Relaxed structures from a DFT study of the etch step (*Si)2SiF2 + H2O(g) → (*Si)SiF2(OH) + *SiH (H2O breaking the Si-Si back bond; once the site has reacted with 1 F2) on Si(111), with one F on each top Si atom

They can include metastable forms, forms that only their symmetry keeps from distorting, and reference structures, such as a clean host or a free molecule. Many lattices were held, and may come from another functional. Learned potentials proposed many of the starting structures, and made any amorphous part.

A slab (11 F, 9 H and 54 Si atoms), relaxed in r2SCAN+rVV10 with the first 27 atoms held:
74
Lattice="11.531 0 0 -5.7655 9.9861 0 0 0 25" pbc="T T F"
H 1.922 1.11 6
H 5.765 1.11 6
H 9.609 1.11 6
H 0 4.438 6
H 3.844 4.438 6
H 7.687 4.438 6
H -1.922 7.767 6
H 1.922 7.767 6
H 5.766 7.767 6
Si 1.922 1.11 7.495
Si 5.765 1.11 7.495
Si 9.609 1.11 7.495
Si 0 4.438 7.495
Si 3.844 4.438 7.495
Si 7.687 4.438 7.495
Si -1.922 7.767 7.495
Si 1.922 7.767 7.495
Si 5.766 7.767 7.495
Si 0 0 8.28
Si 3.844 0 8.28
Si 7.687 0 8.28
Si -1.922 3.329 8.28
Si 1.922 3.329 8.28
Si 5.766 3.329 8.28
Si -3.844 6.657 8.28
Si 0 6.657 8.28
Si 3.844 6.657 8.28
Si 3.85 0.046 10.643
Si 5.756 3.345 10.636
Si 9.595 3.312 10.628
Si 0.04 6.639 10.643
Si 3.85 6.642 10.637
Si -3.742 6.719 10.558
Si 1.905 9.977 10.63
Si 5.744 9.984 10.627
Si 1.909 3.322 10.652
Si 5.893 5.624 11.237
Si -0.019 2.208 11.435
Si 7.663 2.211 11.413
Si -1.902 5.536 11.382
Si -3.842 8.903 11.383
Si -0.019 8.865 11.415
Si 3.825 8.861 11.413
Si 3.827 2.251 11.508
Si 1.939 5.517 11.51
F 4.464 4.788 13.421
Si 5.893 5.619 13.544
Si -2.052 5.509 13.716
Si -3.941 8.777 13.718
Si -0.09 2.165 13.796
Si 7.588 2.162 13.769
Si -0.079 8.83 13.768
Si 3.745 8.818 13.769
Si 3.698 2.106 13.898
Si 1.756 5.478 13.9
Si 1.781 0.949 14.55
Si 9.511 1.052 14.531
Si -0.204 4.392 14.549
Si 7.593 4.379 14.509
Si -2.011 7.712 14.504
Si 5.666 7.71 14.51
Si 5.676 1.048 14.567
Si 1.824 7.719 14.568
Si 3.184 4.055 15.122
F 4.409 4.76 15.881
F 1.74 0.808 16.146
F 9.517 1.057 16.135
F -0.35 4.427 16.145
F 7.585 4.44 16.108
F -2.007 7.713 16.108
F 5.71 7.673 16.109
F 5.763 1.028 16.168
F 1.852 7.808 16.169
F 2.289 3.539 16.342

A slab (11 F, 11 H, 1 O and 54 Si atoms), relaxed in r2SCAN+rVV10 with the first 27 atoms held:
77
Lattice="11.531 0 0 -5.7655 9.9861 0 0 0 25" pbc="T T F"
H 1.922 1.11 6
H 5.765 1.11 6
H 9.609 1.11 6
H 0 4.438 6
H 3.844 4.438 6
H 7.687 4.438 6
H -1.922 7.767 6
H 1.922 7.767 6
H 5.766 7.767 6
Si 1.922 1.11 7.495
Si 5.765 1.11 7.495
Si 9.609 1.11 7.495
Si 0 4.438 7.495
Si 3.844 4.438 7.495
Si 7.687 4.438 7.495
Si -1.922 7.767 7.495
Si 1.922 7.767 7.495
Si 5.766 7.767 7.495
Si 0 0 8.28
Si 3.844 0 8.28
Si 7.687 0 8.28
Si -1.922 3.329 8.28
Si 1.922 3.329 8.28
Si 5.766 3.329 8.28
Si -3.844 6.657 8.28
Si 0 6.657 8.28
Si 3.844 6.657 8.28
Si 7.685 0.009 10.631
Si -1.924 3.338 10.614
Si 1.928 3.328 10.619
Si 5.751 3.323 10.616
Si 7.674 6.657 10.633
Si -1.914 9.956 10.597
Si 5.76 9.982 10.621
Si 0.063 6.65 10.671
Si 3.843 6.648 10.656
Si 3.832 2.178 11.325
Si -0.006 2.22 11.371
Si 7.686 2.237 11.394
Si -1.905 5.568 11.361
Si -3.842 8.883 11.399
Si 0.004 8.887 11.436
Si 3.839 8.877 11.416
Si 5.755 5.531 11.457
Si 1.983 5.5 11.565
Si 3.702 2.524 13.573
Si -0.05 2.201 13.709
Si 7.645 2.271 13.744
Si -1.857 5.637 13.688
Si 5.97 5.663 13.815
Si -3.844 8.938 13.752
Si 3.794 8.875 13.771
Si -0.051 9.044 13.8
Si 1.898 5.535 14.03
Si 1.975 1.211 14.345
Si 5.56 1.357 14.368
Si 9.549 1.117 14.499
Si -0.095 4.395 14.514
Si 7.843 4.487 14.492
Si -1.923 7.836 14.51
Si 5.774 7.875 14.544
Si 1.822 7.854 14.553
F 4.907 4.798 14.748
F 2.086 1.394 16.003
F 5.441 1.571 16.004
F 9.582 1.13 16.107
F -0.401 4.226 16.086
F 7.814 4.461 16.103
Si 2.957 5.096 16.1
F -1.942 7.773 16.117
F 5.853 7.976 16.145
F 1.868 7.932 16.169
H 4.409 3.132 16.344
H 2.894 2.724 16.543
O 3.535 3.487 16.624
F 4.061 6.027 16.725
F 1.766 5.123 17.137

A slab (11 F, 11 H, 1 O and 54 Si atoms), relaxed in r2SCAN+rVV10 with the first 27 atoms held:
77
Lattice="11.531 0 0 -5.7655 9.9861 0 0 0 25" pbc="T T F"
H 1.922 1.11 6
H 5.765 1.11 6
H 9.609 1.11 6
H 0 4.438 6
H 3.844 4.438 6
H 7.687 4.438 6
H -1.922 7.767 6
H 1.922 7.767 6
H 5.766 7.767 6
Si 1.922 1.11 7.495
Si 5.765 1.11 7.495
Si 9.609 1.11 7.495
Si 0 4.438 7.495
Si 3.844 4.438 7.495
Si 7.687 4.438 7.495
Si -1.922 7.767 7.495
Si 1.922 7.767 7.495
Si 5.766 7.767 7.495
Si 0 0 8.28
Si 3.844 0 8.28
Si 7.687 0 8.28
Si -1.922 3.329 8.28
Si 1.922 3.329 8.28
Si 5.766 3.329 8.28
Si -3.844 6.657 8.28
Si 0 6.657 8.28
Si 3.844 6.657 8.28
Si 3.855 0.016 10.611
Si 11.516 0.002 10.619
Si 5.764 3.337 10.634
Si 9.593 3.318 10.627
Si -3.773 6.7 10.573
Si 1.917 9.974 10.627
Si 1.923 3.333 10.658
Si 0.048 6.612 10.663
Si 3.84 6.633 10.652
Si 5.864 5.6 11.294
Si -0.012 2.217 11.409
Si 3.843 2.214 11.445
Si 7.669 2.206 11.414
Si -1.919 5.539 11.398
Si -3.839 8.903 11.365
Si -0.011 8.853 11.379
Si 3.841 8.862 11.407
Si 1.951 5.508 11.601
F 4.224 5.311 13.633
Si 5.802 5.736 13.61
Si -2.165 5.552 13.733
Si -0.088 8.842 13.712
Si -3.886 8.942 13.697
Si 3.793 2.103 13.805
Si -0.089 2.242 13.757
Si 7.591 2.184 13.77
Si 3.776 8.869 13.757
Si 1.692 5.557 14.057
H 3.922 3.467 14.316
Si 5.704 1.021 14.534
Si 1.816 1.119 14.544
Si 9.535 1.104 14.517
Si 7.466 4.398 14.527
Si -2.024 7.768 14.487
Si 5.76 7.872 14.517
Si -0.298 4.444 14.551
Si 1.816 7.837 14.551
F 1.688 0.861 16.128
F 5.747 0.995 16.138
F 9.566 1.106 16.123
F 7.506 4.425 16.128
Si 2.72 4.864 16.079
F -2.003 7.773 16.092
F 5.82 7.872 16.117
F 1.839 8.114 16.134
F -0.408 4.303 16.155
F 4.226 5.364 16.212
O 2.675 3.285 16.447
H 2.139 2.988 17.19
F 1.9 5.64 17.189

A slab (11 F, 11 H, 1 O and 54 Si atoms), relaxed in r2SCAN+rVV10 with the first 27 atoms held:
77
Lattice="11.531 0 0 -5.7655 9.9861 0 0 0 25" pbc="T T F"
H 1.922 1.11 6
H 5.765 1.11 6
H 9.609 1.11 6
H 0 4.438 6
H 3.844 4.438 6
H 7.687 4.438 6
H -1.922 7.767 6
H 1.922 7.767 6
H 5.766 7.767 6
Si 1.922 1.11 7.495
Si 5.765 1.11 7.495
Si 9.609 1.11 7.495
Si 0 4.438 7.495
Si 3.844 4.438 7.495
Si 7.687 4.438 7.495
Si -1.922 7.767 7.495
Si 1.922 7.767 7.495
Si 5.766 7.767 7.495
Si 0 0 8.28
Si 3.844 0 8.28
Si 7.687 0 8.28
Si -1.922 3.329 8.28
Si 1.922 3.329 8.28
Si 5.766 3.329 8.28
Si -3.844 6.657 8.28
Si 0 6.657 8.28
Si 3.844 6.657 8.28
Si 11.508 -0.001 10.626
Si 3.847 0.054 10.648
Si 5.743 3.337 10.645
Si 9.598 3.317 10.621
Si 0.042 6.633 10.635
Si 3.848 6.64 10.638
Si -3.751 6.72 10.558
Si 1.908 9.977 10.626
Si 1.927 3.311 10.661
Si 5.888 5.617 11.244
Si -0.017 2.213 11.425
Si 7.668 2.216 11.393
Si -1.907 5.541 11.371
Si -3.844 8.906 11.382
Si -0.02 8.86 11.387
Si 3.826 8.859 11.414
Si 1.938 5.511 11.505
Si 3.831 2.24 11.581
F 4.471 4.766 13.459
Si 5.886 5.613 13.552
Si 7.611 2.172 13.738
Si -2.061 5.521 13.702
Si -3.947 8.788 13.718
Si -0.075 8.82 13.727
Si -0.085 2.179 13.781
Si 3.743 8.819 13.771
Si 1.757 5.471 13.891
Si 3.728 2.099 14.027
Si 9.523 1.058 14.52
Si -0.218 4.407 14.534
Si 7.597 4.381 14.501
Si -2.009 7.726 14.486
Si 5.665 7.71 14.511
Si 1.765 0.955 14.571
Si 5.747 1.015 14.564
Si 1.819 7.712 14.551
Si 3.146 4.069 15.185
F 4.321 4.841 15.947
F 6.087 0.838 16.134
F 9.522 1.075 16.125
F -0.425 4.446 16.125
F 7.592 4.425 16.103
F -1.988 7.746 16.093
F 5.715 7.68 16.112
F 1.58 0.8 16.165
F 1.825 7.803 16.155
F 2.116 3.666 16.346
O 3.992 2.077 17.094
H 4.637 1.475 17.477
H 3.163 1.932 17.56

A slab (11 F, 11 H, 1 O and 54 Si atoms), relaxed in r2SCAN+rVV10 with the first 27 atoms held:
77
Lattice="11.531 0 0 -5.7655 9.9861 0 0 0 25" pbc="T T F"
H 1.922 1.11 6
H 5.765 1.11 6
H 9.609 1.11 6
H 0 4.438 6
H 3.844 4.438 6
H 7.687 4.438 6
H -1.922 7.767 6
H 1.922 7.767 6
H 5.766 7.767 6
Si 1.922 1.11 7.495
Si 5.765 1.11 7.495
Si 9.609 1.11 7.495
Si 0 4.438 7.495
Si 3.844 4.438 7.495
Si 7.687 4.438 7.495
Si -1.922 7.767 7.495
Si 1.922 7.767 7.495
Si 5.766 7.767 7.495
Si 0 0 8.28
Si 3.844 0 8.28
Si 7.687 0 8.28
Si -1.922 3.329 8.28
Si 1.922 3.329 8.28
Si 5.766 3.329 8.28
Si -3.844 6.657 8.28
Si 0 6.657 8.28
Si 3.844 6.657 8.28
Si 3.838 0.05 10.627
Si 5.755 3.348 10.637
Si 9.595 3.311 10.628
Si 0.054 6.634 10.645
Si 3.848 6.645 10.643
Si -3.734 6.714 10.557
Si 1.908 9.98 10.631
Si 5.735 9.98 10.63
Si 1.907 3.335 10.657
Si 5.894 5.63 11.234
Si -0.018 2.207 11.43
Si 7.662 2.214 11.417
Si -1.889 5.534 11.382
Si -3.847 8.9 11.369
Si -0.03 8.871 11.369
Si 3.82 8.858 11.442
Si 3.82 2.249 11.494
Si 1.952 5.523 11.559
F 4.504 4.735 13.413
Si 5.908 5.605 13.54
Si -2.002 5.497 13.719
Si -3.952 8.745 13.698
Si -0.098 8.84 13.699
Si -0.086 2.158 13.789
Si 7.578 2.164 13.775
Si 3.737 8.816 13.814
Si 3.666 2.08 13.872
Si 1.829 5.488 13.987
Si 1.766 0.914 14.531
Si 5.653 1.042 14.541
Si 9.508 1.063 14.537
Si 7.63 4.387 14.502
Si -2.002 7.709 14.477
Si 5.665 7.687 14.519
Si -0.148 4.381 14.562
Si 1.774 7.761 14.578
Si 3.26 4.006 15.168
F 4.678 4.393 15.832
F 1.728 0.79 16.131
F 5.728 0.994 16.144
F 9.521 1.079 16.144
F 7.623 4.469 16.103
F -1.98 7.733 16.083
F 5.839 7.664 16.118
F -0.321 4.383 16.159
F 1.544 8.054 16.151
F 2.395 3.519 16.418
O 3.379 6.36 16.772
H 4.208 6.234 17.246
H 2.827 6.919 17.328

A slab (11 F, 11 H, 1 O and 54 Si atoms), relaxed in r2SCAN+rVV10 with the first 27 atoms held:
77
Lattice="11.531 0 0 -5.7655 9.9861 0 0 0 25" pbc="T T F"
H 1.922 1.11 6
H 5.765 1.11 6
H 9.609 1.11 6
H 0 4.438 6
H 3.844 4.438 6
H 7.687 4.438 6
H -1.922 7.767 6
H 1.922 7.767 6
H 5.766 7.767 6
Si 1.922 1.11 7.495
Si 5.765 1.11 7.495
Si 9.609 1.11 7.495
Si 0 4.438 7.495
Si 3.844 4.438 7.495
Si 7.687 4.438 7.495
Si -1.922 7.767 7.495
Si 1.922 7.767 7.495
Si 5.766 7.767 7.495
Si 0 0 8.28
Si 3.844 0 8.28
Si 7.687 0 8.28
Si -1.922 3.329 8.28
Si 1.922 3.329 8.28
Si 5.766 3.329 8.28
Si -3.844 6.657 8.28
Si 0 6.657 8.28
Si 3.844 6.657 8.28
Si 3.846 0.048 10.634
Si 5.755 3.344 10.638
Si 9.596 3.309 10.628
Si 0.048 6.633 10.648
Si 3.839 6.635 10.645
Si -3.744 6.709 10.558
Si 1.906 9.98 10.626
Si 5.751 9.985 10.62
Si 1.91 3.34 10.661
Si 5.886 5.622 11.245
Si -0.013 2.208 11.426
Si 7.663 2.212 11.415
Si -1.898 5.533 11.383
Si -3.84 8.895 11.369
Si -0.023 8.866 11.389
Si 3.832 8.862 11.39
Si 3.823 2.251 11.504
Si 1.935 5.525 11.58
F 4.45 4.808 13.458
Si 5.887 5.618 13.554
Si -2.045 5.502 13.719
Si -3.935 8.766 13.699
Si -0.085 8.838 13.729
Si 3.765 8.833 13.735
Si -0.076 2.163 13.783
Si 7.589 2.162 13.772
Si 3.696 2.111 13.889
Si 1.766 5.504 14.026
Si 1.787 0.931 14.535
Si 9.523 1.059 14.52
Si 7.593 4.38 14.513
Si -2.001 7.711 14.487
Si 5.67 7.716 14.501
Si 5.669 1.046 14.552
Si -0.207 4.377 14.57
Si 1.834 7.793 14.562
Si 3.176 4.014 15.187
F 4.433 4.641 15.95
F 1.72 0.728 16.125
F 9.536 1.05 16.125
F 7.595 4.441 16.113
F -1.979 7.723 16.094
F 5.705 7.698 16.101
F 1.857 8.17 16.133
F 5.747 1.003 16.156
F -0.434 4.298 16.165
F 2.311 3.31 16.339
O 1.89 5.722 17.102
H 1.673 6.594 17.446
H 1.3 5.097 17.536

A slab (11 F, 11 H, 1 O and 54 Si atoms), relaxed in r2SCAN+rVV10 with the first 27 atoms held:
77
Lattice="11.531 0 0 -5.7655 9.9861 0 0 0 25" pbc="T T F"
H 1.922 1.11 6
H 5.765 1.11 6
H 9.609 1.11 6
H 0 4.438 6
H 3.844 4.438 6
H 7.687 4.438 6
H -1.922 7.767 6
H 1.922 7.767 6
H 5.766 7.767 6
Si 1.922 1.11 7.495
Si 5.765 1.11 7.495
Si 9.609 1.11 7.495
Si 0 4.438 7.495
Si 3.844 4.438 7.495
Si 7.687 4.438 7.495
Si -1.922 7.767 7.495
Si 1.922 7.767 7.495
Si 5.766 7.767 7.495
Si 0 0 8.28
Si 3.844 0 8.28
Si 7.687 0 8.28
Si -1.922 3.329 8.28
Si 1.922 3.329 8.28
Si 5.766 3.329 8.28
Si -3.844 6.657 8.28
Si 0 6.657 8.28
Si 3.844 6.657 8.28
Si 3.85 0.059 10.645
Si 5.757 3.341 10.644
Si 9.589 3.305 10.63
Si 0.038 6.628 10.627
Si 3.852 6.639 10.637
Si -3.742 6.725 10.557
Si 1.909 9.978 10.631
Si 5.743 9.984 10.627
Si 1.921 3.312 10.658
Si 5.898 5.62 11.236
Si -0.019 2.208 11.434
Si 7.66 2.208 11.44
Si -1.905 5.533 11.367
Si -3.839 8.912 11.383
Si -0.02 8.854 11.37
Si 3.827 8.858 11.416
Si 1.934 5.512 11.495
Si 3.839 2.256 11.56
F 4.434 4.859 13.42
Si 5.888 5.643 13.543
Si -2.086 5.517 13.693
Si -3.927 8.828 13.721
Si -0.081 8.809 13.7
Si -0.094 2.173 13.794
Si 7.582 2.16 13.812
Si 3.741 8.812 13.773
Si 1.713 5.467 13.871
Si 3.747 2.164 13.988
Si 9.517 1.046 14.538
Si -0.245 4.4 14.53
Si 7.573 4.393 14.519
Si -2.01 7.721 14.478
Si 1.809 7.705 14.542
Si 5.689 7.743 14.506
Si 1.801 1.004 14.568
Si 5.691 0.983 14.579
Si 3.175 4.146 15.162
F 4.221 5.169 15.839
F 5.843 0.633 16.15
F 9.53 1.048 16.145
F -0.375 4.434 16.129
F 7.65 4.56 16.117
F -1.978 7.724 16.083
F 5.749 7.697 16.107
F 1.813 7.797 16.144
F 1.717 0.849 16.163
F 2.318 3.634 16.408
O 5.312 3.067 16.772
H 5.615 3.868 17.213
H 5.606 2.329 17.315

A slab (11 F, 11 H, 1 O and 54 Si atoms), relaxed in r2SCAN+rVV10 with the first 27 atoms held:
77
Lattice="11.531 0 0 -5.7655 9.9861 0 0 0 25" pbc="T T F"
H 1.922 1.11 6
H 5.765 1.11 6
H 9.609 1.11 6
H 0 4.438 6
H 3.844 4.438 6
H 7.687 4.438 6
H -1.922 7.767 6
H 1.922 7.767 6
H 5.766 7.767 6
Si 1.922 1.11 7.495
Si 5.765 1.11 7.495
Si 9.609 1.11 7.495
Si 0 4.438 7.495
Si 3.844 4.438 7.495
Si 7.687 4.438 7.495
Si -1.922 7.767 7.495
Si 1.922 7.767 7.495
Si 5.766 7.767 7.495
Si 0 0 8.28
Si 3.844 0 8.28
Si 7.687 0 8.28
Si -1.922 3.329 8.28
Si 1.922 3.329 8.28
Si 5.766 3.329 8.28
Si -3.844 6.657 8.28
Si 0 6.657 8.28
Si 3.844 6.657 8.28
Si 7.682 0.014 10.629
Si 11.518 0.001 10.617
Si 1.928 3.339 10.644
Si 5.75 3.328 10.634
Si 9.606 3.329 10.621
Si -3.831 6.651 10.604
Si -1.922 9.943 10.586
Si 0.073 6.637 10.665
Si 3.846 6.654 10.656
Si 3.828 2.152 11.342
Si -0.002 2.218 11.393
Si 7.678 2.237 11.416
Si -1.894 5.558 11.363
Si 5.788 5.561 11.421
Si -3.856 8.866 11.363
Si -0.002 8.879 11.401
Si 3.834 8.883 11.416
Si 1.988 5.523 11.599
Si 3.63 2.15 13.654
Si -0.065 2.21 13.737
Si -1.878 5.62 13.69
Si -3.926 8.817 13.694
Si -0.113 9.06 13.739
Si 7.631 2.297 13.772
H 3.134 3.534 13.812
Si 5.938 5.634 13.778
Si 3.76 8.899 13.767
Si 1.857 5.644 14.063
F 4.816 4.63 14.377
Si 1.799 1.004 14.484
Si 9.529 1.138 14.517
Si 5.632 1.307 14.521
Si -0.082 4.427 14.505
Si 7.817 4.512 14.523
Si -1.959 7.824 14.482
Si 5.688 7.813 14.55
Si 1.761 7.946 14.556
F 1.822 0.997 16.088
F 9.567 1.144 16.12
F 5.644 1.268 16.121
F -0.331 4.289 16.109
F 7.847 4.503 16.128
Si 2.903 5.105 16.132
F -1.959 7.781 16.086
F 5.859 8.006 16.13
F 1.799 8.164 16.147
F 3.335 3.585 16.294
F 4.153 6.021 16.448
H 0.982 5.032 17.302
O 1.829 5.489 17.266

A slab (11 F, 11 H, 1 O and 54 Si atoms), relaxed in r2SCAN+rVV10 with the first 27 atoms held:
77
Lattice="11.531 0 0 -5.7655 9.9861 0 0 0 25" pbc="T T F"
H 1.922 1.11 6
H 5.765 1.11 6
H 9.609 1.11 6
H 0 4.438 6
H 3.844 4.438 6
H 7.687 4.438 6
H -1.922 7.767 6
H 1.922 7.767 6
H 5.766 7.767 6
Si 1.922 1.11 7.495
Si 5.765 1.11 7.495
Si 9.609 1.11 7.495
Si 0 4.438 7.495
Si 3.844 4.438 7.495
Si 7.687 4.438 7.495
Si -1.922 7.767 7.495
Si 1.922 7.767 7.495
Si 5.766 7.767 7.495
Si 0 0 8.28
Si 3.844 0 8.28
Si 7.687 0 8.28
Si -1.922 3.329 8.28
Si 1.922 3.329 8.28
Si 5.766 3.329 8.28
Si -3.844 6.657 8.28
Si 0 6.657 8.28
Si 3.844 6.657 8.28
Si 7.682 0.015 10.63
Si 11.517 0.001 10.617
Si -1.924 3.332 10.622
Si 1.931 3.335 10.642
Si 5.75 3.325 10.633
Si -3.835 6.649 10.609
Si -1.922 9.937 10.584
Si 0.07 6.639 10.664
Si 3.847 6.656 10.655
Si 3.831 2.144 11.334
Si -0.002 2.219 11.391
Si 7.68 2.239 11.417
Si -1.895 5.561 11.37
Si 5.782 5.556 11.428
Si -3.857 8.867 11.364
Si 0 8.88 11.403
Si 3.834 8.884 11.418
Si 1.986 5.523 11.586
Si 3.638 2.179 13.646
Si -0.064 2.225 13.734
H 3.154 3.573 13.739
Si -1.868 5.629 13.699
Si -3.92 8.836 13.697
Si -0.11 9.072 13.743
Si 7.637 2.306 13.774
Si 5.942 5.64 13.787
Si 3.761 8.906 13.771
Si 1.852 5.654 14.036
F 4.829 4.638 14.423
Si 1.807 1.032 14.474
Si 9.536 1.145 14.517
Si 5.633 1.323 14.518
Si -0.077 4.433 14.528
Si 7.824 4.521 14.525
Si -1.956 7.836 14.486
Si 5.695 7.827 14.552
Si 1.762 7.947 14.552
F 1.845 1.033 16.087
F 9.573 1.144 16.121
F 5.633 1.273 16.121
F -0.315 4.273 16.11
F 7.84 4.507 16.13
Si 2.943 5.086 16.066
F -1.966 7.806 16.09
F 5.867 8.023 16.132
F 1.795 8.115 16.151
O 3.334 3.529 16.303
F 4.154 6.047 16.421
H 2.857 3.036 16.981
F 1.83 5.471 17.127

A slab (11 F, 11 H, 1 O and 54 Si atoms), relaxed in r2SCAN+rVV10 with the first 27 atoms held:
77
Lattice="11.531 0 0 -5.7655 9.9861 0 0 0 25" pbc="T T F"
H 1.922 1.11 6
H 5.765 1.11 6
H 9.609 1.11 6
H 0 4.438 6
H 3.844 4.438 6
H 7.687 4.438 6
H -1.922 7.767 6
H 1.922 7.767 6
H 5.766 7.767 6
Si 1.922 1.11 7.495
Si 5.765 1.11 7.495
Si 9.609 1.11 7.495
Si 0 4.438 7.495
Si 3.844 4.438 7.495
Si 7.687 4.438 7.495
Si -1.922 7.767 7.495
Si 1.922 7.767 7.495
Si 5.766 7.767 7.495
Si 0 0 8.28
Si 3.844 0 8.28
Si 7.687 0 8.28
Si -1.922 3.329 8.28
Si 1.922 3.329 8.28
Si 5.766 3.329 8.28
Si -3.844 6.657 8.28
Si 0 6.657 8.28
Si 3.844 6.657 8.28
Si 7.681 0.017 10.629
Si 11.516 0.001 10.618
Si 1.925 3.337 10.646
Si 5.75 3.331 10.635
Si 9.608 3.328 10.623
Si -3.822 6.654 10.6
Si -1.922 9.95 10.588
Si 0.073 6.637 10.665
Si 3.848 6.654 10.654
Si -0.004 2.216 11.403
Si 3.827 2.159 11.352
Si 7.677 2.239 11.418
Si -1.891 5.557 11.367
Si 5.797 5.568 11.41
Si -3.855 8.867 11.358
Si -0.003 8.881 11.397
Si 3.831 8.882 11.415
Si 1.989 5.523 11.595
Si 3.612 2.137 13.666
Si -0.062 2.206 13.75
Si -1.865 5.607 13.694
Si -3.934 8.797 13.685
Si -0.126 9.063 13.735
Si 7.628 2.298 13.774
Si 5.939 5.625 13.763
Si 3.754 8.899 13.767
H 3.085 3.507 13.853
Si 1.855 5.639 14.055
F 4.813 4.588 14.302
Si 1.789 0.976 14.49
Si 9.525 1.137 14.52
Si 5.626 1.308 14.522
Si -0.078 4.416 14.543
Si 7.818 4.514 14.525
Si -1.964 7.813 14.477
Si 5.679 7.799 14.544
Si 1.748 7.94 14.53
F 1.826 0.954 16.092
F 9.547 1.122 16.124
F 5.647 1.258 16.124
F -0.352 4.28 16.118
F 7.831 4.508 16.129
Si 2.943 5.15 16.111
F -1.953 7.786 16.083
F 5.861 8.021 16.12
F 1.77 8.11 16.147
F 3.277 3.62 16.329
F 4.267 5.995 16.357
O 1.881 5.517 17.264
H 1.66 6.443 17.41

A slab (11 F, 11 H, 1 O and 54 Si atoms), relaxed in r2SCAN+rVV10 with the first 27 atoms held:
77
Lattice="11.531 0 0 -5.7655 9.9861 0 0 0 25" pbc="T T F"
H 1.922 1.11 6
H 5.766 1.11 6
H 9.609 1.11 6
H 0 4.438 6
H 3.844 4.438 6
H 7.687 4.438 6
H -1.922 7.767 6
H 1.922 7.767 6
H 5.766 7.767 6
Si 1.922 1.11 7.495
Si 5.766 1.11 7.495
Si 9.609 1.11 7.495
Si 0 4.438 7.495
Si 3.844 4.438 7.495
Si 7.687 4.438 7.495
Si -1.922 7.767 7.495
Si 1.922 7.767 7.495
Si 5.766 7.767 7.495
Si 0 0 8.28
Si 3.844 0 8.28
Si 7.687 0 8.28
Si -1.922 3.329 8.28
Si 1.922 3.329 8.28
Si 5.766 3.329 8.28
Si -3.844 6.658 8.28
Si 0 6.658 8.28
Si 3.844 6.658 8.28
Si 3.853 0.021 10.613
Si 11.516 0.005 10.62
Si 5.769 3.343 10.631
Si 9.595 3.318 10.628
Si 3.845 6.633 10.647
Si -3.768 6.703 10.572
Si 1.916 9.974 10.627
Si 1.92 3.334 10.659
Si 0.047 6.615 10.662
Si 5.871 5.605 11.291
Si -0.012 2.218 11.421
Si 3.846 2.222 11.438
Si 7.67 2.207 11.413
Si -1.918 5.538 11.4
Si -3.841 8.903 11.368
Si -0.013 8.855 11.378
Si 3.841 8.862 11.403
Si 1.952 5.512 11.593
F 4.217 5.226 13.545
Si 5.779 5.703 13.61
Si -2.159 5.54 13.738
Si -0.092 8.832 13.713
Si -3.903 8.914 13.703
Si 3.792 2.077 13.792
Si -0.084 2.235 13.776
Si 7.591 2.175 13.77
Si 3.772 8.865 13.753
Si 1.7 5.554 14.051
H 3.908 3.42 14.359
Si 5.705 1.01 14.531
Si 1.819 1.092 14.546
Si 9.535 1.097 14.523
Si 7.464 4.39 14.522
Si -2.029 7.757 14.49
Si 1.814 7.834 14.548
Si 5.738 7.837 14.513
Si -0.287 4.442 14.565
F 1.759 0.888 16.133
F 5.744 1 16.136
F 9.553 1.09 16.128
F 7.484 4.429 16.128
Si 2.791 4.904 16.051
O 4.361 5.348 16.127
F -2.008 7.768 16.095
F 5.811 7.835 16.121
F 1.845 8.116 16.131
F -0.401 4.341 16.167
F 2.633 3.372 16.441
H 4.718 5.658 16.967
F 1.999 5.659 17.195
